Relaxed crystal structures

GdZn2In (Pmma), relaxed in r2SCAN:
{"group": "Pmma", "cell": {"a": 5.228, "b": 4.192, "c": 7.481}, "sites": [["Gd", "2e", 0.25, 0, 0.3041], ["Zn", "2b", 0, 0.5, 0], ["Zn", "2e", 0.25, 0, 0.9024], ["In", "2f", 0.25, 0.5, 0.6479]]}

NaAu2In (Fm-3m), relaxed in r2SCAN:
{"group": "Fm-3m", "cell": {"a": 6.775}, "sites": [["Na", "4a", 0, 0, 0], ["In", "4b", 0.5, 0.5, 0.5], ["Au", "8c", 0.25, 0.25, 0.25]]}

K2InBi (Ibca), relaxed in r2SCAN:
{"group": "Ibca", "cell": {"a": 11.619, "b": 11.538, "c": 19.014}, "sites": [["K", "8c", 0.8688, 0, 0.25], ["K", "8d", 0.25, 0.3768, 0], ["K", "16f", 0.3732, 0.6258, 0.1256], ["Bi", "16f", 0.0609, 0.1325, 0.9324], ["In", "16f", 0.1176, 0.3122, 0.8148]]}

K2InBi (I41cd), relaxed in r2SCAN:
{"group": "I4_1cd", "cell": {"a": 11.532, "c": 19.109}, "sites": [["K", "16b", 0.2462, 0.1314, 0], ["K", "16b", 0.3758, 0.3761, 0.1267], ["Bi", "16b", 0.0653, 0.8841, 0.9333], ["In", "16b", 0.1179, 0.0649, 0.8167]]}

Cs2InBi (I41cd), relaxed in r2SCAN:
{"group": "I4_1cd", "cell": {"a": 12.328, "c": 20.473}, "sites": [["Cs", "16b", 0.2498, 0.1395, 0], ["Cs", "16b", 0.3796, 0.3793, 0.1279], ["Bi", "16b", 0.062, 0.8933, 0.932], ["In", "16b", 0.1076, 0.0624, 0.8224]]}

Cs2InBi (Pbcm), relaxed in r2SCAN:
{"group": "Pbcm", "cell": {"a": 7.767, "b": 14.682, "c": 6.382}, "sites": [["Cs", "4d", 0.089, 0.1587, 0.25], ["Cs", "4d", 0.6722, 0.9739, 0.25], ["In", "4c", 0.591, 0.25, 0], ["Bi", "4d", 0.8134, 0.3843, 0.25]]}

Cs2InBi (P41), relaxed in r2SCAN:
{"group": "P4_1", "cell": {"a": 8.265, "c": 11.535}, "sites": [["Cs", "4a", 0.447, 0.2281, 0.012], ["Cs", "4a", 0.6968, 0.7896, 0.8873], ["Bi", "4a", -0.0843, 0.3554, -0.0437], ["In", "4a", 0.929, 0.9627, 0.3666]]}

Cs2InBi (R3), relaxed in r2SCAN:
{"group": "R3", "cell": {"a": 10.502, "c": 23.371}, "sites": [["Cs", "9b", 0.3828, 0.0258, 0.11], ["Cs", "9b", 0.6168, 0.9816, 0.8761], ["Cs", "3a", 0, 0, 0.3192], ["Cs", "3a", 0, 0, 0.663], ["Bi", "3a", 0, 0, 0.1138], ["Bi", "9b", 0.271, 0.012, 0.9491], ["In", "3a", 0, 0, 0.886], ["In", "9b", 0.7695, 0.9884, 0.028]]}

K2InBi (P41), relaxed in r2SCAN:
{"group": "P4_1", "cell": {"a": 7.746, "c": 11.042}, "sites": [["K", "4a", 0.4711, 0.2345, 0.012], ["K", "4a", 0.7076, 0.7987, 0.9083], ["Bi", "4a", 0.9311, 0.388, 0.97], ["In", "4a", 0.9121, 0.9702, 0.3889]]}

K2InBi (C2/c), relaxed in r2SCAN:
{"group": "C2/c", "cell": {"a": 13.485, "b": 7.799, "c": 13.018, "beta": 110.25}, "sites": [["K", "8f", 0.3612, 0.7022, 0.3714], ["K", "8f", 0.6441, 0.9216, 0.428], ["Bi", "8f", 0.4261, 0.1971, 0.32], ["In", "8f", 0.5985, 0.4748, 0.3533]]}
